Relaxed point defects in SnMg4Ge11Se24 (P312)

Each is one defect in a periodic cell, named by the atoms that it adds and removes. Nearby atoms may have rearranged, and its site needn't be the most stable one. Unless it was free, the lattice is the bulk crystal's, which may come from another functional.

One interstitial Se atom (Ge33Mg12Se73Sn3, charge -2), loosely relaxed in r2SCAN+rVV10:
121
Lattice="9.7212 5.6125 0 0 11.2251 0 0 0 26.551" pbc="T T T"
Ge 3.246 1.873 1.161
Ge 0.005 7.492 1.158
Ge 6.49 7.488 1.157
Se 5.349 5.514 1.743
Se 2.283 7.449 1.737
Se 8.765 7.451 1.745
Se 5.35 9.458 1.747
Se 2.113 11.118 1.739
Se 8.586 11.128 1.74
Se 5.524 13.06 1.744
Se 2.112 3.845 1.751
Se 8.588 15.072 1.756
Se 1.086 2.063 4.892
Se 4.475 3.691 4.897
Se 0.932 5.611 4.874
Se 7.424 5.581 4.909
Se 4.315 7.694 4.924
Se 1.249 9.3 4.933
Se 7.721 9.306 4.9
Se 4.171 11.193 4.919
Se 7.556 13.283 4.906
Ge 0.008 0.033 5.42
Ge 3.225 5.641 5.399
Ge 6.476 11.245 5.43
Mg 3.233 1.908 6.617
Ge 6.478 3.77 6.604
Mg 0.004 7.499 6.628
Mg 6.499 7.531 6.607
Ge 3.236 9.392 6.633
Ge 9.711 9.401 6.622
Ge 3.223 5.662 7.769
Ge 9.72 5.656 7.794
Ge 6.479 11.268 7.805
Se 5.541 5.547 8.245
Se 1.984 3.717 8.313
Se 2.15 7.685 8.322
Se 8.626 7.676 8.327
Se 5.249 9.309 8.31
Se 2.307 11.153 8.323
Se 8.775 11.156 8.339
Se 5.386 13.301 8.289
Se 8.504 14.919 8.3
Se 3.748 3.688 11.055
Se 6.236 4.33 11.401
Se 8.137 5.852 11.39
Se 4.288 7.333 11.436
Se 1.058 5.558 11.539
Se 1.059 9.456 11.562
Se 4.463 10.988 11.597
Se 0.928 1.771 11.67
Se 7.583 9.548 11.659
Se 7.253 13.012 11.736
Ge 6.524 7.504 12.071
Ge 3.239 12.917 12.079
Ge 9.621 13.12 12.132
Mg 3.255 9.207 13.236
Ge 3.142 5.581 13.265
Mg 0.016 3.764 13.36
Ge 6.482 11.105 13.39
Ge 0.111 11.246 13.417
Mg 6.451 14.926 13.935
Ge 6.534 7.398 14.453
Ge 3.243 13.092 14.453
Ge 9.698 13.094 14.497
Se 2.277 7.36 14.999
Se 5.406 9.41 14.982
Se 2.105 11.088 14.992
Se 2.112 3.799 15.09
Se 8.81 7.401 15.058
Se 8.527 11.154 15.127
Se 8.729 15.152 15.135
Se 5.221 5.622 15.2
Se 5.488 12.872 15.152
Se 1.069 2.028 18.213
Se 4.502 3.635 18.212
Se 0.95 5.522 18.212
Se 7.419 5.531 18.225
Se 4.321 7.622 18.188
Se 1.264 9.264 18.189
Se 7.739 9.259 18.212
Se 4.184 11.14 18.197
Se 7.567 13.249 18.211
Ge 3.251 5.585 18.712
Ge 0.006 11.199 18.713
Ge 6.482 11.204 18.708
Ge -0.001 3.722 19.907
Mg 0.034 7.465 19.89
Mg 6.486 7.468 19.9
Ge 3.251 9.331 19.889
Mg 3.254 13.06 19.896
Ge 6.489 14.953 19.89
Ge 3.249 5.591 21.085
Ge 0.016 11.213 21.086
Ge 6.499 11.207 21.083
Se 2.027 3.627 21.59
Se 5.56 5.482 21.602
Se 2.154 7.61 21.61
Se 8.628 7.619 21.605
Se 5.281 9.255 21.61
Se 2.316 11.104 21.613
Se 8.807 11.111 21.603
Se 5.403 13.236 21.591
Se 8.513 14.864 21.59
Se 4.211 7.484 24.75
Se 0.966 1.872 24.759
Se 4.377 3.837 24.767
Se 1.172 5.522 24.759
Se 7.659 5.523 24.76
Se 1.135 9.458 24.763
Se 7.62 9.458 24.765
Se 4.418 11.133 24.755
Se 7.448 13.099 24.755
Ge 0.004 7.477 25.342
Ge 6.487 7.476 25.34
Ge 3.243 13.081 25.344
Mg 0.014 3.738 26.532
Sn 3.253 5.609 26.525
Mg 3.257 9.348 26.522
Sn 0.013 11.222 26.534
Sn 6.492 11.223 26.527
Mg 6.495 14.963 26.531

One interstitial Se atom (Ge33Mg12Se73Sn3, charge +1, atomic moments summing to 0.7 μB), loosely relaxed in r2SCAN+rVV10:
121
Lattice="9.7212 5.6125 0 0 11.2251 0 0 0 26.551" pbc="T T T"
Ge 3.24 1.879 1.158
Ge 0.002 7.497 1.156
Ge 6.485 7.493 1.156
Se 5.342 5.518 1.741
Se 8.762 7.449 1.741
Se 2.28 7.452 1.742
Se 2.099 11.128 1.741
Se 8.581 11.134 1.739
Se 5.518 13.062 1.741
Se 2.107 3.852 1.752
Se 5.348 9.463 1.752
Se 8.587 15.079 1.752
Se 1.063 2.057 4.932
Se 4.503 3.675 4.939
Se 0.932 5.549 4.93
Se 7.415 5.547 4.943
Se 4.301 7.674 4.946
Se 1.266 9.289 4.948
Se 7.742 9.28 4.926
Se 4.171 11.149 4.93
Se 7.549 13.285 4.934
Ge 0.001 0.005 5.442
Ge 3.237 5.617 5.436
Ge 6.479 11.226 5.415
Ge 6.482 3.752 6.615
Mg 0.015 7.489 6.627
Mg 6.493 7.497 6.629
Ge 3.238 9.363 6.635
Ge 9.712 9.368 6.611
Mg 3.247 13.096 6.616
Ge 0.013 0.025 7.817
Ge 3.233 5.633 7.809
Ge 6.485 11.221 7.784
Se 1.99 3.674 8.301
Se 5.551 5.503 8.314
Se 2.151 7.662 8.343
Se 8.644 7.669 8.332
Se 5.248 9.281 8.331
Se 2.325 11.117 8.336
Se 8.791 11.102 8.308
Se 5.405 13.256 8.292
Se 8.498 14.902 8.316
Se 3.907 3.722 11.122
Se 7.466 12.699 11.301
Se 6.421 3.776 11.51
Se 1.16 5.552 11.531
Se 8.061 5.822 11.452
Se 4.236 7.365 11.488
Se 1.053 9.561 11.577
Se 4.503 11.034 11.613
Se 0.937 1.785 11.666
Se 7.584 9.547 11.687
Ge 9.713 13.13 12.048
Ge 6.476 7.484 12.108
Ge 3.244 12.958 12.105
Ge 3.15 5.659 13.296
Mg 3.239 9.257 13.266
Mg 0.044 3.759 13.358
Ge 6.417 11.064 13.399
Ge 0.1 11.273 13.419
Mg 6.442 3.764 14.132
Ge 9.665 13.096 14.426
Ge 3.242 1.891 14.482
Ge 6.522 7.44 14.493
Se 2.235 7.385 14.978
Se 5.376 9.437 15.025
Se 2.083 11.128 15.018
Se 8.469 11.158 15.024
Se 2.146 3.865 15.063
Se 8.808 7.378 15.064
Se 5.515 12.827 15.111
Se 8.779 15.16 15.138
Se 5.162 5.676 15.197
Se 1.064 2.06 18.196
Se 4.493 3.669 18.188
Se 0.926 5.543 18.185
Se 7.416 5.544 18.198
Se 4.29 7.678 18.195
Se 1.264 9.288 18.2
Se 7.736 9.285 18.19
Se 4.168 11.155 18.192
Se 7.542 13.283 18.194
Ge 0.001 0.005 18.706
Ge 3.23 5.616 18.69
Ge 6.473 11.226 18.696
Ge 6.472 3.755 19.891
Mg 0.01 7.488 19.887
Mg 6.481 7.491 19.885
Ge 3.229 9.362 19.898
Ge 9.712 9.359 19.892
Mg 3.245 13.097 19.889
Ge 3.239 5.626 21.064
Ge 9.717 5.628 21.077
Ge 6.48 11.238 21.07
Se 2 3.674 21.568
Se 5.553 5.501 21.569
Se 2.154 7.66 21.579
Se 8.628 7.663 21.577
Se 5.241 9.286 21.574
Se 2.311 11.109 21.576
Se 8.794 11.11 21.569
Se 5.396 13.276 21.57
Se 8.479 14.897 21.569
Se 0.961 1.879 24.752
Se 4.369 3.853 24.767
Se 1.173 5.534 24.76
Se 7.657 5.531 24.755
Se 4.207 7.491 24.754
Se 1.131 9.469 24.763
Se 7.611 9.468 24.764
Se 4.414 11.146 24.758
Se 7.443 13.104 24.752
Ge 3.236 1.869 25.343
Ge 6.484 7.482 25.34
Ge 9.72 13.099 25.34
Sn 0.007 0.003 26.526
Mg 0.01 3.745 26.528
Sn 3.247 5.618 26.528
Mg 3.252 9.356 26.527
Sn 6.487 11.228 26.527
Mg 6.491 14.969 26.527

One interstitial Se atom (Ge33Mg12Se73Sn3, charge +3, atomic moments summing to 0.7 μB), relaxed in r2SCAN+rVV10:
121
Lattice="9.7212 5.6125 0 0 11.2251 0 0 0 26.551" pbc="T T T"
Ge 3.275 1.909 1.143
Ge 0.035 7.522 1.15
Ge 6.51 7.519 1.152
Se 2.142 3.88 1.735
Se 5.368 5.544 1.73
Se 2.311 7.469 1.734
Se 8.787 7.471 1.73
Se 5.381 9.491 1.747
Se 2.128 11.167 1.731
Se 8.611 11.163 1.732
Se 5.55 13.081 1.734
Se 8.622 15.106 1.743
Se 1.113 2.135 4.835
Se 7.511 5.647 4.848
Se 7.676 13.317 4.846
Se 4.585 3.71 4.89
Se 1.079 5.544 4.873
Se 4.409 7.722 4.909
Se 1.4 9.347 4.856
Se 7.847 9.404 4.881
Se 4.27 11.215 4.897
Ge 0.113 11.277 5.338
Ge 3.368 5.666 5.431
Ge 6.558 11.317 5.433
Ge 6.649 15.048 6.39
Mg 3.249 1.953 6.506
Mg 0.175 7.48 6.474
Mg 6.651 7.648 6.51
Ge 0.085 3.801 6.582
Ge 3.345 9.434 6.58
Ge 0.141 0.114 7.721
Ge 3.264 5.658 7.818
Ge 6.629 11.248 7.824
Se 8.718 14.909 8.128
Se 2.086 3.688 8.321
Se 5.629 5.588 8.274
Se 2.227 7.719 8.303
Se 8.722 7.702 8.297
Se 5.352 9.314 8.305
Se 2.436 11.192 8.274
Se 8.924 11.154 8.321
Se 5.471 13.291 8.271
Se 6.47 3.822 10.043
Se 7.585 5.554 11.534
Se 1.106 5.483 11.643
Se 7.319 13.109 11.552
Se 3.985 7.339 11.654
Se 0.976 9.558 11.678
Se 0.796 1.699 11.792
Se 4.122 3.853 11.771
Se 7.394 9.521 11.765
Se 4.422 11.069 11.76
Ge 6.256 7.464 12.132
Ge 9.649 13.102 12.077
Ge 3.112 12.973 12.264
Mg 3.124 9.232 13.389
Mg 9.618 9.297 13.425
Ge 3.04 5.566 13.493
Mg 6.374 14.883 13.488
Ge 0.117 11.128 13.631
Ge 6.19 10.931 13.651
Ge 6.387 7.317 14.512
Ge 9.556 13.033 14.464
Ge 3.158 1.841 14.642
Se 5.119 5.436 15.107
Se 2.119 7.309 15.097
Se 8.673 7.283 15.116
Se 8.362 11.084 15.079
Se 5.468 12.867 15.144
Se 8.554 15.067 15.107
Se 2.013 3.822 15.187
Se 5.245 9.295 15.211
Se 2.021 11.056 15.212
Se 1.036 2.024 18.206
Se 4.471 3.631 18.215
Se 0.901 5.516 18.221
Se 7.384 5.513 18.21
Se 4.274 7.635 18.211
Se 1.235 9.248 18.226
Se 7.72 9.255 18.206
Se 4.151 11.123 18.216
Se 7.525 13.258 18.211
Ge 3.21 5.579 18.715
Ge 6.46 11.2 18.705
Ge 9.691 16.808 18.708
Ge 6.446 3.726 19.912
Mg 6.464 7.46 19.905
Ge 3.211 9.326 19.923
Ge 9.694 9.338 19.915
Mg 3.229 13.07 19.912
Mg 9.712 13.071 19.922
Ge 3.226 5.597 21.095
Ge 9.699 5.605 21.094
Ge 6.468 11.212 21.087
Se 1.98 3.648 21.589
Se 5.54 5.469 21.59
Se 2.145 7.635 21.599
Se 8.615 7.643 21.588
Se 5.225 9.263 21.586
Se 2.293 11.079 21.585
Se 8.779 11.081 21.588
Se 5.386 13.248 21.586
Se 8.458 14.88 21.59
Se 0.987 1.906 24.744
Se 4.229 7.516 24.747
Se 7.476 13.126 24.749
Se 4.4 3.873 24.752
Se 1.201 5.552 24.751
Se 7.681 5.553 24.755
Se 1.163 9.49 24.758
Se 7.641 9.486 24.759
Se 4.442 11.163 24.753
Ge 3.266 1.891 25.321
Ge 0.032 7.508 25.33
Ge 6.507 7.506 25.331
Sn 0.037 0.027 26.506
Mg 0.039 3.771 26.517
Mg 6.52 3.765 26.517
Sn 3.276 5.641 26.504
Mg 3.281 9.379 26.522
Sn 6.517 11.249 26.509

One interstitial Se atom (Ge33Mg12Se73Sn3, charge -1, atomic moments summing to 0.7 μB), loosely relaxed in r2SCAN+rVV10:
121
Lattice="9.7212 5.6125 0 0 11.2251 0 0 0 26.551" pbc="T T T"
Ge 3.247 1.874 1.159
Ge 0.009 7.491 1.156
Ge 6.493 7.489 1.157
Se 2.112 3.847 1.749
Se 5.349 5.514 1.739
Se 2.287 7.449 1.738
Se 8.77 7.448 1.742
Se 5.354 9.459 1.749
Se 2.111 11.121 1.739
Se 8.589 11.127 1.737
Se 5.526 13.057 1.741
Se 8.594 15.073 1.752
Se 1.062 2.077 4.908
Se 4.467 3.699 4.901
Se 0.908 5.599 4.886
Se 7.408 5.581 4.903
Se 4.289 7.706 4.916
Se 1.239 9.309 4.93
Se 7.716 9.314 4.908
Se 4.157 11.191 4.925
Se 7.532 13.302 4.916
Ge 3.209 5.649 5.392
Ge 9.71 5.649 5.42
Ge 6.463 11.253 5.432
Mg 3.224 1.909 6.62
Ge 6.457 3.783 6.595
Mg 6.48 7.537 6.593
Ge 3.215 9.395 6.628
Ge 9.699 9.405 6.619
Mg 9.71 13.124 6.623
Ge 3.207 5.664 7.762
Ge 9.702 5.659 7.794
Ge 6.465 11.276 7.806
Se 5.528 5.556 8.222
Se 1.97 3.719 8.303
Se 2.139 7.69 8.316
Se 8.621 7.692 8.317
Se 5.231 9.318 8.305
Se 2.292 11.147 8.322
Se 8.768 11.158 8.328
Se 5.375 13.311 8.298
Se 8.469 14.927 8.295
Se 3.751 3.75 11.168
Se 6.201 4.435 11.373
Se 8.158 5.869 11.387
Se 4.25 7.343 11.491
Se 1.092 5.555 11.567
Se 1.047 9.457 11.594
Se 4.483 11.003 11.62
Se 0.95 1.757 11.689
Se 7.567 9.561 11.669
Se 7.264 12.993 11.819
Ge 6.527 7.501 12.054
Ge 3.256 12.926 12.112
Ge 9.624 13.102 12.158
Ge 3.155 5.589 13.269
Mg 3.266 9.24 13.268
Mg 0.013 3.746 13.359
Ge 6.511 11.099 13.409
Ge 0.116 11.232 13.417
Mg 6.506 14.84 13.821
Ge 6.528 7.37 14.434
Ge 0.006 7.465 14.522
Ge 3.261 13.083 14.483
Se 2.313 7.353 15.004
Se 5.433 9.388 15.004
Se 2.094 11.094 15.019
Se 2.141 3.829 15.062
Se 5.219 5.548 15.102
Se 8.804 7.368 15.05
Se 8.544 11.138 15.14
Se 8.735 15.139 15.126
Se 5.508 12.848 15.17
Se 1.075 2.026 18.201
Se 4.508 3.639 18.205
Se 0.952 5.516 18.204
Se 7.423 5.518 18.21
Se 4.321 7.633 18.198
Se 7.748 9.249 18.209
Se 1.276 9.255 18.199
Se 4.186 11.12 18.204
Se 7.561 13.251 18.216
Ge 3.253 5.585 18.709
Ge 0.011 11.196 18.703
Ge 6.491 11.194 18.706
Ge 0.008 3.721 19.892
Mg 0.03 7.456 19.892
Mg 6.497 7.458 19.897
Ge 3.251 9.329 19.89
Mg 3.257 13.067 19.889
Ge 6.486 14.951 19.894
Ge 3.255 5.594 21.082
Ge 0.016 11.21 21.075
Ge 6.498 11.207 21.08
Se 2.023 3.637 21.587
Se 5.567 5.475 21.595
Se 2.166 7.624 21.595
Se 8.642 7.623 21.591
Se 5.266 9.253 21.59
Se 2.326 11.088 21.588
Se 8.808 11.092 21.59
Se 5.404 13.238 21.584
Se 8.507 14.865 21.581
Se 0.97 1.871 24.753
Se 4.377 3.842 24.766
Se 1.179 5.525 24.756
Se 7.663 5.524 24.758
Se 4.213 7.482 24.751
Se 1.139 9.461 24.762
Se 7.62 9.458 24.762
Se 4.422 11.134 24.755
Se 7.452 13.097 24.752
Ge 0.007 7.479 25.34
Ge 6.49 7.476 25.341
Ge 3.246 13.083 25.343
Mg 0.018 3.738 26.525
Sn 3.254 5.61 26.526
Mg 3.261 9.349 26.525
Sn 0.016 11.223 26.53
Sn 6.495 11.222 26.526
Mg 6.498 14.962 26.528

Mg in place of one Sn atom (Ge33Mg13Se72Sn2, charge -2), relaxed in r2SCAN+rVV10:
120
Lattice="9.7212 5.6125 0 0 11.2251 0 0 0 26.551" pbc="T T T"
Mg 0.009 3.638 0.005
Mg 9.719 5.615 0
Mg 3.151 9.406 -0.002
Sn 6.486 11.214 0.015
Ge 6.514 7.517 1.181
Ge 3.246 13.071 1.187
Ge 9.688 13.109 1.178
Se 5.344 5.537 1.747
Se 2.259 7.443 1.746
Se 8.596 11.084 1.739
Se 5.541 13.086 1.743
Se 2.129 3.844 1.761
Se 8.756 7.422 1.773
Se 5.306 9.47 1.758
Se 2.077 11.161 1.781
Se 8.608 15.061 1.794
Se 1.054 2.049 4.963
Se 4.491 3.666 4.963
Se 0.928 5.533 4.961
Se 7.409 5.532 4.96
Se 4.292 7.658 4.962
Se 1.253 9.279 4.961
Se 7.735 9.283 4.965
Se 4.174 11.143 4.962
Se 7.531 13.271 4.967
Ge 3.23 5.605 5.475
Ge 6.473 11.218 5.484
Ge 9.713 16.831 5.466
Ge 6.473 3.743 6.644
Mg 6.485 7.48 6.648
Ge 3.231 9.36 6.643
Ge 9.71 9.351 6.646
Mg 3.244 13.092 6.649
Mg 0.004 7.479 6.65
Ge 9.716 5.616 7.845
Ge 3.239 5.615 7.852
Ge 6.476 11.227 7.861
Se 2.007 3.659 8.364
Se 5.552 5.496 8.364
Se 2.146 7.646 8.363
Se 8.622 7.644 8.365
Se 5.244 9.268 8.364
Se 2.307 11.109 8.36
Se 8.791 11.104 8.366
Se 5.384 13.26 8.367
Se 8.488 14.883 8.36
Se 0.943 1.794 11.566
Se 4.3 3.916 11.577
Se 1.257 5.542 11.574
Se 7.737 5.54 11.571
Se 4.184 7.406 11.566
Se 1.061 9.533 11.575
Se 7.541 9.529 11.576
Se 4.498 11.152 11.574
Se 7.425 13.018 11.569
Ge 0.002 7.482 12.09
Ge 6.482 7.477 12.09
Ge 3.24 13.089 12.09
Mg 0.009 3.739 13.275
Ge 3.236 5.615 13.274
Ge 9.713 5.616 13.276
Mg 3.25 9.351 13.275
Ge 6.476 11.226 13.277
Mg 6.49 14.964 13.275
Ge 3.24 1.874 14.461
Ge 0.004 7.489 14.46
Ge 6.485 7.487 14.461
Se 2.161 3.905 14.982
Se 5.248 5.54 14.976
Se 2.312 7.363 14.975
Se 8.793 7.364 14.978
Se 5.402 9.516 14.984
Se 2.006 11.152 14.977
Se 8.49 11.154 14.976
Se 5.55 12.974 14.974
Se 8.642 15.129 14.984
Se 1.069 2.052 18.189
Se 4.494 3.668 18.182
Se 0.93 5.548 18.184
Se 7.413 5.551 18.187
Se 4.307 7.667 18.186
Se 1.249 9.283 18.19
Se 7.733 9.279 18.186
Se 4.171 11.159 18.186
Se 7.546 13.276 18.186
Ge 3.237 5.613 18.69
Ge 9.716 5.615 18.705
Ge 6.476 11.224 18.697
Ge 6.473 3.75 19.905
Mg 0.006 7.484 19.901
Mg 6.486 7.484 19.902
Ge 3.229 9.356 19.908
Ge 9.714 9.356 19.907
Mg 3.246 13.096 19.9
Ge 3.24 5.623 21.067
Ge 9.717 5.622 21.084
Ge 6.48 11.236 21.074
Se 2 3.677 21.583
Se 5.548 5.494 21.586
Se 2.158 7.654 21.589
Se 8.635 7.658 21.591
Se 5.242 9.287 21.588
Se 2.308 11.106 21.588
Se 8.791 11.11 21.588
Se 5.395 13.268 21.588
Se 8.479 14.895 21.586
Se 0.985 1.858 24.755
Se 4.414 3.859 24.812
Se 1.157 5.493 24.799
Se 7.668 5.54 24.771
Se 4.176 7.514 24.795
Se 7.596 9.444 24.802
Se 1.087 9.467 24.773
Se 4.407 11.163 24.801
Se 7.459 13.08 24.787
Ge 3.216 1.894 25.37
Ge 6.473 7.438 25.367
Ge 0.028 7.49 25.362
Sn 3.249 5.62 26.532
Mg 6.576 15.013 26.545

Mg in place of one Sn atom (Ge33Mg13Se72Sn2, charge +1, atomic moments summing to 0.7 μB), relaxed in r2SCAN+rVV10:
120
Lattice="9.7212 5.6125 0 0 11.2251 0 0 0 26.551" pbc="T T T"
Mg 0 3.671 -0.001
Mg 9.701 5.616 0.006
Mg 3.18 9.388 0.006
Sn 6.467 11.222 0.006
Ge 6.517 7.511 1.227
Ge 3.222 13.065 1.223
Ge 9.679 13.129 1.217
Se 5.308 9.463 1.747
Se 8.586 11.106 1.724
Se 5.512 13.093 1.743
Se 2.119 3.842 1.767
Se 5.329 5.55 1.763
Se 2.243 7.444 1.763
Se 8.761 7.447 1.771
Se 2.076 11.141 1.782
Se 8.565 15.071 1.77
Se 0.932 5.537 4.943
Se 7.414 5.536 4.94
Se 4.291 7.671 4.943
Se 1.263 9.288 4.946
Se 1.052 2.063 4.951
Se 4.506 3.674 4.952
Se 7.743 9.29 4.962
Se 4.179 11.147 4.954
Se 7.531 13.275 4.955
Ge 3.235 5.612 5.443
Ge 9.717 5.615 5.445
Ge 6.477 11.223 5.471
Mg 3.244 1.874 6.647
Ge 6.477 3.743 6.649
Mg 0.004 7.488 6.64
Mg 6.489 7.487 6.642
Ge 3.227 9.365 6.649
Ge 9.708 9.358 6.655
Ge 0 0.01 7.828
Ge 3.241 5.622 7.837
Ge 6.479 11.234 7.861
Se 2.001 3.673 8.345
Se 5.553 5.493 8.335
Se 2.154 7.657 8.337
Se 8.635 7.656 8.343
Se 5.238 9.281 8.347
Se 2.312 11.109 8.343
Se 8.796 11.107 8.349
Se 5.389 13.273 8.349
Se 8.483 14.894 8.34
Se 0.941 1.786 11.569
Se 4.293 3.921 11.581
Se 1.263 5.544 11.577
Se 7.743 5.542 11.579
Se 4.182 7.398 11.569
Se 1.055 9.536 11.578
Se 7.537 9.536 11.582
Se 4.505 11.155 11.579
Se 7.421 13.015 11.569
Ge 6.481 7.479 12.09
Ge 3.238 13.09 12.092
Ge 9.72 13.095 12.085
Mg 0.009 3.739 13.276
Ge 3.233 5.613 13.278
Ge 9.711 5.616 13.278
Mg 3.251 9.35 13.275
Ge 6.475 11.228 13.278
Mg 6.487 14.964 13.277
Ge 3.238 1.875 14.468
Ge 0.002 7.491 14.463
Ge 6.486 7.489 14.462
Se 2.161 3.909 14.985
Se 5.241 5.545 14.973
Se 2.312 7.357 14.973
Se 8.796 7.359 14.976
Se 5.406 9.522 14.982
Se 1.999 11.153 14.977
Se 8.482 11.158 14.975
Se 5.549 12.97 14.976
Se 8.644 15.135 14.983
Se 1.055 2.046 18.216
Se 4.492 3.659 18.205
Se 0.922 5.531 18.206
Se 7.407 5.529 18.209
Se 4.291 7.663 18.212
Se 1.25 9.275 18.213
Se 7.734 9.278 18.216
Se 4.166 11.144 18.215
Se 7.532 13.272 18.215
Ge 3.229 5.602 18.697
Ge 6.47 11.216 18.718
Ge 9.71 16.828 18.725
Ge 6.463 3.742 19.902
Mg 6.479 7.473 19.91
Ge 9.709 9.347 19.908
Ge 3.218 9.353 19.908
Mg 3.236 13.087 19.914
Mg 9.718 13.089 19.91
Ge 3.237 5.614 21.087
Ge 9.709 5.612 21.108
Ge 6.471 11.224 21.109
Se 1.993 3.674 21.605
Se 5.546 5.48 21.596
Se 2.153 7.645 21.599
Se 8.627 7.65 21.61
Se 5.228 9.277 21.616
Se 2.302 11.089 21.61
Se 8.786 11.09 21.604
Se 5.387 13.261 21.607
Se 8.467 14.888 21.608
Se 0.946 1.867 24.78
Se 4.379 3.843 24.818
Se 1.14 5.507 24.804
Se 7.643 5.518 24.793
Se 4.18 7.508 24.817
Se 7.579 9.446 24.787
Se 1.099 9.467 24.779
Se 4.394 11.164 24.793
Se 7.452 13.077 24.783
Ge 3.185 1.881 25.336
Ge 6.476 7.438 25.334
Ge 0.015 7.503 25.321
Mg 6.53 3.774 26.546
Sn 3.23 5.616 26.548

Mg in place of one Sn atom (Ge33Mg13Se72Sn2, charge -1, atomic moments summing to 0.7 μB), relaxed in r2SCAN+rVV10:
120
Lattice="9.7212 5.6125 0 0 11.2251 0 0 0 26.551" pbc="T T T"
Mg 0.008 3.637 0.002
Mg 9.714 5.621 0.004
Mg 3.177 9.398 0.006
Sn 6.482 11.216 0.011
Ge 6.518 7.512 1.194
Ge 3.239 13.066 1.2
Ge 9.693 13.118 1.194
Se 8.606 11.087 1.717
Se 5.535 13.092 1.734
Se 2.134 3.841 1.763
Se 5.339 5.538 1.751
Se 2.254 7.436 1.755
Se 8.762 7.423 1.781
Se 5.315 9.464 1.756
Se 2.082 11.147 1.78
Se 8.588 15.061 1.782
Se 1.054 2.051 4.975
Se 4.494 3.665 4.97
Se 0.927 5.534 4.968
Se 7.408 5.531 4.97
Se 4.291 7.66 4.969
Se 1.257 9.28 4.974
Se 7.738 9.285 4.98
Se 4.17 11.146 4.971
Se 7.53 13.271 4.979
Ge 3.231 5.604 5.477
Ge 9.712 5.607 5.474
Ge 6.47 11.218 5.493
Ge 6.47 3.742 6.657
Mg 0.002 7.479 6.66
Mg 6.483 7.481 6.658
Ge 3.233 9.36 6.655
Ge 9.71 9.352 6.66
Mg 3.243 13.094 6.66
Ge 3.239 5.616 7.854
Ge 9.715 5.617 7.851
Ge 6.475 11.226 7.868
Se 2.003 3.662 8.366
Se 5.553 5.492 8.364
Se 2.149 7.65 8.363
Se 8.625 7.649 8.367
Se 5.24 9.267 8.369
Se 2.308 11.104 8.36
Se 8.791 11.101 8.368
Se 5.386 13.262 8.369
Se 8.482 14.885 8.361
Se 0.941 1.791 11.568
Se 4.297 3.918 11.579
Se 1.261 5.542 11.575
Se 7.742 5.541 11.575
Se 4.183 7.403 11.567
Se 1.059 9.534 11.578
Se 7.541 9.532 11.578
Se 4.502 11.151 11.575
Se 7.424 13.014 11.57
Ge 0.001 7.481 12.09
Ge 6.482 7.478 12.09
Ge 3.24 13.088 12.09
Mg 0.01 3.74 13.275
Ge 3.237 5.615 13.274
Ge 9.715 5.615 13.276
Mg 3.251 9.35 13.275
Ge 6.476 11.225 13.276
Mg 6.49 14.963 13.275
Ge 3.241 1.873 14.46
Ge 0.007 7.489 14.46
Ge 6.485 7.487 14.46
Se 2.165 3.907 14.981
Se 5.246 5.54 14.975
Se 2.316 7.36 14.974
Se 8.794 7.359 14.974
Se 5.405 9.518 14.983
Se 2.004 11.152 14.974
Se 8.487 11.156 14.973
Se 5.552 12.97 14.973
Se 8.644 15.132 14.982
Se 1.065 2.055 18.188
Se 4.496 3.668 18.181
Se 0.929 5.544 18.181
Se 7.411 5.546 18.185
Se 4.305 7.67 18.181
Se 1.253 9.283 18.19
Se 7.736 9.28 18.186
Se 4.169 11.156 18.185
Se 7.541 13.278 18.186
Ge 3.236 5.614 18.684
Ge 9.715 5.615 18.698
Ge 6.475 11.223 18.696
Mg 3.245 1.872 19.891
Ge 6.472 3.749 19.89
Mg 0.004 7.483 19.889
Mg 6.484 7.484 19.891
Ge 3.23 9.354 19.894
Ge 9.713 9.358 19.894
Ge 3.239 5.624 21.059
Ge 9.716 5.623 21.075
Ge 6.48 11.235 21.073
Se 1.999 3.678 21.574
Se 5.549 5.491 21.572
Se 2.155 7.656 21.579
Se 8.633 7.659 21.58
Se 5.241 9.285 21.582
Se 2.308 11.101 21.575
Se 8.792 11.106 21.579
Se 5.394 13.269 21.582
Se 8.478 14.895 21.573
Se 0.975 1.861 24.763
Se 4.406 3.848 24.815
Se 1.156 5.503 24.803
Se 7.665 5.54 24.768
Se 4.184 7.514 24.807
Se 1.098 9.476 24.795
Se 7.594 9.454 24.792
Se 4.408 11.165 24.796
Se 7.465 13.079 24.785
Ge 0.028 7.498 25.341
Ge 3.209 1.885 25.361
Ge 6.482 7.445 25.356
Mg 6.565 3.791 26.535
Sn 3.253 5.614 26.536
